Relaxed structures from a DFT study of W on Si's site in SiC (P63mc)

They can include metastable forms and reference structures, such as a clean host or a free molecule. Learned potentials proposed many of the starting structures, and made any amorphous part.

A periodic cell (C48Si47W, net moment 2 μB), relaxed in DD-RSH-CAM:
96
Lattice="0 0 10.0772 9.2335 5.3309 0 0 10.6619 0" pbc="T T T"
Si 1.564 2.699 0.005
Si 4.622 2.668 0
Si 3.078 5.331 0.003
Si 6.114 5.339 0.004
Si 1.556 7.957 0.004
Si 7.668 8.032 0.003
Si 3.12 10.666 0.005
Si 6.156 10.663 0.003
Si 7.68 13.288 0.005
C 0 0.002 1.95
C 1.54 2.667 1.893
C 4.618 2.666 1.888
C 0 5.332 1.887
C 3.077 5.33 1.89
C 6.152 5.33 1.893
C 1.541 7.994 1.892
C 4.616 7.996 1.887
C 7.693 8 1.892
C 3.08 10.662 1.894
C 6.155 10.662 1.891
C 7.692 13.326 1.894
Si 3.079 1.778 2.522
Si 1.537 4.445 2.521
Si 4.612 4.441 2.521
Si 7.692 4.442 2.535
Si 3.079 7.105 2.521
Si 6.153 7.108 2.52
Si 9.231 7.111 2.533
Si 1.539 9.771 2.533
Si 4.618 9.771 2.521
Si 7.693 9.777 2.521
Si 6.152 12.436 2.521
Si 9.232 12.438 2.52
C 0 1.788 4.431
C 3.077 1.776 4.416
C 1.538 4.448 4.412
C 4.613 4.439 4.412
C 7.685 4.438 4.432
C -0.001 7.109 4.415
C 3.082 7.105 4.412
C 6.155 7.108 4.414
C 1.547 9.769 4.431
C 4.62 9.77 4.412
C 7.694 9.779 4.412
C 6.151 12.437 4.412
Si 0 0.001 5.043
Si 1.541 2.674 5.037
Si 4.616 2.665 5.039
Si 0.001 5.333 5.038
Si 3.079 5.331 5.036
Si 6.148 5.33 5.037
Si 1.545 7.991 5.036
Si 4.618 7.996 5.039
Si 7.693 8.005 5.036
Si 3.086 10.659 5.037
Si 6.155 10.662 5.036
Si 7.689 13.322 5.037
C 1.545 2.679 6.917
C 4.618 2.666 6.928
C 0 5.329 6.927
C 3.078 5.331 6.922
C 6.142 5.329 6.918
C 1.548 7.984 6.917
C 4.615 7.998 6.928
C 7.689 8.011 6.916
C 3.092 10.66 6.917
C 6.156 10.662 6.922
C 7.686 13.316 6.918
C -0.001 0 6.971
Si 1.577 0.91 7.54
Si 7.658 6.243 7.539
Si 0.001 8.842 7.539
Si 0.001 3.552 7.556
Si 3.084 3.561 7.559
Si 6.159 3.556 7.556
Si 1.543 6.212 7.559
Si 4.61 6.222 7.559
Si 3.076 8.886 7.556
Si 6.151 8.892 7.558
Si 7.694 11.543 7.559
Si 4.626 11.552 7.559
C 1.68 0.97 9.405
C 7.553 6.302 9.404
C 0.001 8.723 9.405
C 0.001 3.551 9.453
C 3.099 3.572 9.454
C 6.163 3.558 9.454
C 1.55 6.192 9.453
C 4.588 6.226 9.454
C 3.076 8.887 9.453
C 6.137 8.909 9.452
C 7.687 11.523 9.454
C 4.644 11.559 9.454
W 0.001 0.001 9.961
Si 0 5.328 10.076
Si 4.614 7.998 10.076

A periodic cell (C48Si47W, charge -1, net moment 3 μB), relaxed in DD-RSH-CAM:
96
Lattice="0 0 10.0772 9.2335 5.3309 0 0 10.6619 0" pbc="T T T"
Si 1.56 2.69 0.005
Si 3.078 5.334 0.002
Si 6.144 5.327 0.002
Si 3.112 10.669 0.004
Si 6.158 10.661 0.002
Si 7.685 13.32 0.002
C 1.546 2.674 1.896
C 4.619 2.667 1.885
C 0.003 5.333 1.888
C 3.079 5.333 1.891
C 6.152 5.334 1.893
C 1.542 7.998 1.89
C 4.62 7.998 1.888
C 7.697 7.999 1.89
C 3.089 10.663 1.895
C 6.158 10.662 1.891
C 7.695 13.323 1.893
C 0.021 10.672 1.985
Si 0.008 1.777 2.533
Si 3.079 1.778 2.519
Si 1.54 4.446 2.517
Si 4.615 4.445 2.517
Si 7.707 4.449 2.499
Si 3.081 7.107 2.516
Si 6.155 7.105 2.518
Si 1.543 9.78 2.536
Si 4.621 9.773 2.517
Si 7.695 9.777 2.516
Si 6.158 12.437 2.516
Si 9.23 12.441 2.518
C 3.073 1.774 4.416
C 1.536 4.448 4.412
C 4.608 4.436 4.41
C 7.682 4.436 4.423
C 3.083 7.104 4.409
C 6.156 7.106 4.415
C 9.231 7.122 4.435
C 1.55 9.765 4.436
C 4.62 9.769 4.412
C 7.694 9.78 4.41
C 6.146 12.435 4.409
C 9.232 12.441 4.415
Si 1.538 2.674 5.04
Si 4.613 2.663 5.038
Si -0.001 5.335 5.039
Si 3.078 5.33 5.036
Si 6.149 5.323 5.033
Si 9.23 5.329 5.042
Si 1.547 7.989 5.037
Si 4.62 7.994 5.04
Si 7.692 8.006 5.037
Si 3.085 10.657 5.04
Si 6.155 10.662 5.037
Si 7.685 13.326 5.032
C 1.542 2.679 6.919
C 4.614 2.664 6.926
C 3.077 5.33 6.922
C 6.138 5.327 6.912
C 1.549 7.984 6.915
C 4.617 7.995 6.929
C 7.688 8.012 6.915
C 3.091 10.658 6.92
C 6.155 10.662 6.923
C 9.232 10.663 6.928
C 7.683 13.315 6.912
C 0.001 0.001 6.969
Si 7.654 6.24 7.541
Si 9.232 14.17 7.542
Si 1.577 0.91 7.557
Si 3.081 3.558 7.566
Si 6.155 3.554 7.555
Si 1.543 6.213 7.563
Si 4.61 6.219 7.569
Si 3.077 8.883 7.559
Si 6.152 8.892 7.564
Si 9.232 8.884 7.559
Si 7.691 11.546 7.569
Si 4.622 11.551 7.565
C 1.697 0.98 9.41
C 6.149 3.55 9.445
C 7.529 6.312 9.389
C 9.23 14.027 9.39
C 0 3.555 9.453
C 3.092 3.579 9.457
C 1.548 6.191 9.454
C 4.589 6.222 9.46
C 3.079 8.885 9.453
C 6.137 8.908 9.456
C 7.682 11.527 9.46
C 4.645 11.552 9.456
W 9.216 5.321 9.983
Si 4.615 2.666 10.07
Si 1.552 7.961 10.074
Si 4.613 7.994 10.075
Si 7.672 8.024 10.074
Si 9.228 10.661 10.074

A periodic cell (C48Si47W, charge -2), relaxed in DD-RSH-CAM:
96
Lattice="0 0 10.0772 9.2335 5.3309 0 0 10.6619 0" pbc="T T T"
Si 1.569 2.699 0.024
Si 4.622 2.678 0.003
Si 0 5.332 0.004
Si 3.077 5.34 0.012
Si 6.116 5.359 0.02
Si 1.541 7.964 0.024
Si 4.611 8.007 0.004
Si 7.66 8.025 0.023
Si 3.116 10.685 0.023
Si 6.158 10.669 0.011
Si 7.693 13.292 0.021
C 0.003 0.01 1.82
C 1.545 2.683 1.911
C 4.617 2.673 1.897
C 0.001 5.341 1.898
C 3.079 5.34 1.905
C 6.146 5.336 1.908
C 1.546 7.999 1.909
C 4.619 8.005 1.899
C 7.691 8.014 1.909
C 3.089 10.671 1.91
C 6.157 10.67 1.905
C 7.689 13.329 1.909
Si 3.076 1.785 2.532
Si 4.616 4.448 2.534
Si 1.537 4.454 2.535
Si 7.728 4.47 2.491
Si -0.001 7.119 2.528
Si 3.08 7.117 2.534
Si 6.157 7.113 2.528
Si 9.232 7.079 2.488
Si 1.506 9.801 2.489
Si 4.618 9.78 2.536
Si 7.696 9.784 2.534
Si 6.153 12.448 2.534
C 3.075 1.784 4.427
C 4.612 4.444 4.424
C 1.537 4.459 4.425
C 7.699 4.453 4.413
C 0.001 7.118 4.424
C 3.086 7.114 4.424
C 6.157 7.114 4.423
C 9.231 7.115 4.412
C 1.537 9.781 4.413
C 4.623 9.777 4.425
C 7.696 9.789 4.423
C 6.149 12.446 4.424
Si 1.527 2.675 5.042
Si 6.16 5.332 5.041
Si 1.544 8.01 5.043
Si 7.701 8.005 5.043
Si 3.074 10.66 5.041
Si 7.692 13.342 5.042
Si 0.003 0.01 5.083
Si 4.613 2.67 5.057
Si 0 5.345 5.057
Si 3.08 5.34 5.052
Si 4.623 8.002 5.058
Si 6.158 10.671 5.053
C 1.536 2.694 6.915
C 4.616 2.673 6.944
C 3.079 5.336 6.934
C 6.142 5.33 6.917
C 1.551 7.99 6.919
C 4.614 8.002 6.943
C 7.686 8.02 6.919
C 3.094 10.658 6.915
C 6.154 10.67 6.935
C 9.231 10.668 6.943
C 7.681 13.327 6.917
C 0.006 0.01 6.976
Si 1.579 0.92 7.58
Si 3.076 3.561 7.574
Si 6.172 3.57 7.574
Si 1.541 6.224 7.57
Si 4.617 6.222 7.57
Si 7.662 6.244 7.585
Si 0 8.855 7.585
Si 3.063 8.899 7.571
Si 6.154 8.895 7.571
Si 9.23 8.876 7.571
Si 4.617 11.557 7.574
Si 7.691 11.56 7.57
C 1.774 1.033 9.392
C 7.467 6.355 9.396
C 9.231 13.962 9.396
C 3.102 3.592 9.467
C 6.165 3.567 9.471
C 1.554 6.189 9.463
C 4.575 6.234 9.466
C 3.07 8.896 9.467
C 6.13 8.926 9.465
C 9.231 8.883 9.467
C 7.682 11.521 9.466
C 4.657 11.565 9.467
W 0.013 0.015 9.617

A periodic cell (C48Si47W, charge -4), relaxed in DD-RSH-CAM:
96
Lattice="0 0 10.0772 9.2335 5.3309 0 0 10.6619 0" pbc="T T T"
Si 1.557 2.689 0.018
Si 3.067 5.337 0
Si 6.147 5.325 0.005
Si 1.534 7.958 0.007
Si 7.662 8.007 0.006
Si 3.114 10.668 0.019
Si 6.153 10.652 0.001
Si 7.684 13.325 0.006
C 0.029 10.675 1.83
C 1.549 2.684 1.904
C 4.617 2.665 1.882
C 0.003 5.335 1.889
C 3.082 5.335 1.896
C 6.15 5.33 1.893
C 1.547 7.993 1.896
C 4.624 7.997 1.891
C 7.696 8.003 1.896
C 3.099 10.66 1.904
C 6.162 10.664 1.897
C 7.691 13.322 1.895
Si 7.744 15.131 2.429
Si 0.013 1.735 2.474
Si 3.072 1.775 2.514
Si 1.539 4.447 2.515
Si 4.618 4.445 2.516
Si 3.085 7.108 2.516
Si 6.159 7.1 2.513
Si 1.51 9.803 2.479
Si 4.622 9.77 2.515
Si 7.697 9.777 2.518
Si 6.159 12.44 2.515
Si 9.228 12.446 2.512
C 3.075 1.776 4.413
C 4.611 4.436 4.411
C 7.697 4.444 4.39
C 1.536 4.453 4.412
C 3.086 7.107 4.412
C 6.159 7.105 4.411
C 9.231 7.109 4.406
C 1.54 9.77 4.408
C 4.625 9.766 4.413
C 7.698 9.78 4.412
C 6.147 12.436 4.411
C 9.232 12.442 4.411
Si 1.528 2.668 5.032
Si 4.613 2.663 5.047
Si 0.001 5.34 5.049
Si 3.081 5.333 5.042
Si 6.167 5.322 5.03
Si 1.543 8.002 5.035
Si 4.626 7.992 5.048
Si 7.703 7.996 5.035
Si 3.076 10.652 5.033
Si 6.16 10.663 5.042
Si 7.692 13.341 5.029
Si 0.002 10.662 5.071
C 1.534 2.687 6.904
C 4.617 2.666 6.933
C 3.076 5.329 6.922
C 6.139 5.324 6.906
C 1.55 7.983 6.911
C 4.615 7.995 6.932
C 7.689 8.01 6.911
C 3.096 10.646 6.905
C 6.154 10.661 6.922
C 9.231 10.661 6.933
C 7.679 13.316 6.905
C 0.01 10.664 6.962
Si 1.581 0.913 7.579
Si 3.073 3.554 7.566
Si 6.173 3.563 7.566
Si 1.541 6.218 7.563
Si 4.615 6.216 7.57
Si 7.666 6.228 7.579
Si 3.063 8.889 7.568
Si 6.157 8.886 7.564
Si 9.23 8.867 7.568
Si 4.615 11.546 7.565
Si 7.691 11.551 7.57
Si 9.227 14.183 7.58
C 7.449 6.344 9.381
C 1.801 11.7 9.39
C 9.219 13.942 9.384
C 6.133 3.543 9.452
C 3.085 3.591 9.455
C 1.541 6.182 9.454
C 4.572 6.218 9.463
C 3.069 8.879 9.459
C 6.126 8.908 9.455
C 9.223 8.882 9.459
C 4.653 11.542 9.454
C 7.669 11.516 9.462
W 0.035 0.021 9.608
Si 4.599 2.657 10.063
Si 4.605 7.989 10.072
Si 9.219 10.658 10.071

A periodic cell (C48Si47W, charge -3, net moment 1 μB), relaxed in DD-RSH-CAM:
96
Lattice="0 0 10.0772 9.2335 5.3309 0 0 10.6619 0" pbc="T T T"
Si 1.563 2.701 0.021
Si 3.072 5.343 0.007
Si 6.129 5.347 0.009
Si 1.537 7.964 0.015
Si 4.606 8.002 0.002
Si 7.66 8.022 0.014
Si 3.117 10.678 0.021
Si 6.156 10.664 0.008
Si 9.225 10.664 0.001
Si 7.688 13.311 0.01
C 0.017 0.016 1.826
C 1.546 2.688 1.909
C 4.615 2.673 1.892
C 0.003 5.344 1.897
C 3.08 5.343 1.903
C 6.148 5.338 1.9
C 1.547 7.999 1.903
C 4.623 8.005 1.898
C 7.694 8.014 1.903
C 3.095 10.669 1.908
C 6.16 10.672 1.903
C 7.69 13.331 1.901
Si 0.004 1.746 2.483
Si 3.074 1.783 2.526
Si 4.617 4.45 2.526
Si 1.539 4.455 2.528
Si 7.735 4.475 2.464
Si 3.082 7.118 2.527
Si 6.16 7.111 2.523
Si 1.509 9.805 2.485
Si 4.622 9.779 2.529
Si 7.697 9.784 2.528
Si 6.156 12.45 2.526
Si 9.231 12.454 2.522
C 3.073 1.783 4.423
C 4.611 4.443 4.419
C 1.536 4.46 4.421
C 7.699 4.455 4.403
C 0 7.121 4.42
C 3.087 7.115 4.421
C 6.16 7.114 4.42
C 9.231 7.116 4.41
C 1.54 9.78 4.41
C 4.625 9.775 4.421
C 7.698 9.79 4.421
C 6.148 12.447 4.419
Si 1.526 2.677 5.04
Si 3.081 5.341 5.05
Si 6.162 5.331 5.039
Si 1.544 8.011 5.043
Si 7.703 8.006 5.043
Si 3.076 10.658 5.041
Si 7.692 13.347 5.038
Si 0.005 0.009 5.081
Si 4.611 2.67 5.055
Si 0.001 5.349 5.057
Si 4.626 8 5.057
Si 6.16 10.672 5.05
C 1.535 2.697 6.912
C 4.616 2.674 6.941
C 3.078 5.337 6.929
C 6.141 5.332 6.914
C 1.548 7.99 6.92
C 4.615 8.003 6.941
C 7.686 8.018 6.92
C 3.097 10.655 6.913
C 6.155 10.67 6.93
C 9.231 10.669 6.942
C 7.679 13.327 6.914
C 0.011 0.013 6.969
Si 1.582 0.922 7.577
Si 3.075 3.562 7.573
Si 6.173 3.572 7.573
Si 1.541 6.225 7.57
Si 4.615 6.223 7.571
Si 7.665 6.237 7.588
Si 3.062 8.898 7.571
Si 6.154 8.896 7.57
Si 9.23 8.875 7.571
Si 4.617 11.556 7.573
Si 7.691 11.56 7.572
Si 9.227 14.192 7.586
C 1.797 1.045 9.389
C 7.455 6.354 9.393
C 9.223 13.956 9.393
C 3.095 3.597 9.465
C 6.148 3.559 9.463
C 1.547 6.187 9.462
C 4.572 6.232 9.466
C 3.068 8.891 9.464
C 6.125 8.921 9.463
C 9.226 8.888 9.465
C 7.675 11.521 9.466
C 4.656 11.558 9.464
W 0.038 0.03 9.611
Si 4.612 2.672 10.073

A periodic cell (C48Si47W, charge -1, net moment 1 μB), relaxed in DD-RSH-CAM:
96
Lattice="0 0 10.0772 9.2335 5.3309 0 0 10.6619 0" pbc="T T T"
Si 1.569 2.69 0.017
Si 4.624 2.678 0.004
Si 0.001 5.334 0.003
Si 3.082 5.335 0.008
Si 6.126 5.355 0.021
Si 1.563 7.956 0.021
Si 4.613 8.008 0.003
Si 7.663 8.046 0.019
Si 3.103 10.69 0.016
Si 6.154 10.675 0.008
Si 7.687 13.3 0.023
C 1.541 2.677 1.904
C 4.617 2.675 1.894
C 0.002 5.341 1.894
C 3.079 5.339 1.899
C 6.151 5.342 1.905
C 9.231 5.336 1.884
C 1.547 8.002 1.907
C 4.62 8.006 1.894
C 7.697 8.012 1.907
C 3.082 10.672 1.903
C 6.155 10.671 1.899
C 7.693 13.33 1.907
Si 0.003 1.756 2.514
Si 3.076 1.785 2.526
Si 1.538 4.452 2.528
Si 4.616 4.451 2.528
Si 7.715 4.464 2.509
Si 0.001 7.117 2.528
Si 3.083 7.115 2.528
Si 6.157 7.117 2.528
Si 1.517 9.8 2.514
Si 4.616 9.781 2.527
Si 7.695 9.786 2.528
Si 6.153 12.447 2.528
C 3.075 1.784 4.422
C 4.611 4.445 4.419
C 7.688 4.445 4.431
C 1.537 4.456 4.418
C 0 7.117 4.422
C 3.087 7.112 4.418
C 6.157 7.116 4.422
C 9.23 7.116 4.431
C 1.538 9.777 4.431
C 4.62 9.777 4.418
C 7.696 9.791 4.417
C 6.147 12.444 4.419
Si 1.535 2.679 5.04
Si 4.613 2.672 5.049
Si 0.001 5.344 5.049
Si 3.079 5.339 5.044
Si 6.152 5.333 5.04
Si 1.548 8 5.038
Si 4.622 8.002 5.049
Si 7.696 8.014 5.039
Si 3.08 10.664 5.04
Si 6.156 10.671 5.045
Si 7.687 13.334 5.039
Si 9.231 5.336 5.069
C 1.542 2.693 6.918
C 4.62 2.676 6.937
C -0.001 5.341 6.938
C 3.081 5.338 6.928
C 6.141 5.336 6.919
C 1.554 7.989 6.915
C 4.617 8.003 6.938
C 7.688 8.027 6.915
C 3.096 10.663 6.918
C 6.156 10.673 6.929
C 7.685 13.324 6.918
C 0.007 0.014 7.006
Si 1.592 0.927 7.567
Si 0.001 3.56 7.565
Si 3.084 3.567 7.568
Si 6.168 3.568 7.569
Si 1.546 6.221 7.567
Si 4.613 6.226 7.57
Si 7.649 6.257 7.56
Si 0.003 8.839 7.558
Si 3.075 8.895 7.566
Si 6.153 8.902 7.566
Si 4.624 11.561 7.569
Si 7.692 11.556 7.57
C 1.698 0.992 9.408
C 7.506 6.355 9.396
C 0.012 8.656 9.395
C 0.004 3.556 9.463
C 3.101 3.583 9.461
C 6.169 3.571 9.464
C 1.557 6.19 9.461
C 4.587 6.232 9.464
C 3.075 8.9 9.463
C 6.132 8.927 9.46
C 7.684 11.529 9.465
C 4.646 11.568 9.461
W 9.179 15.953 9.785
